Relaxed crystal structures

TaCo2B2 (C2/m), relaxed in r2SCAN:
{"group": "C2/m", "cell": {"a": 9.444, "b": 3.181, "c": 6.84, "beta": 109.11}, "sites": [["Co", "4i", 0.1334, 0, 0.9981], ["Co", "4i", 0.3833, 0, 0.3042], ["Ta", "4i", 0.1196, 0, 0.391], ["B", "4i", 0.5339, 0, 0.1319], ["B", "4i", 0.7373, 0, 0.2261]]}
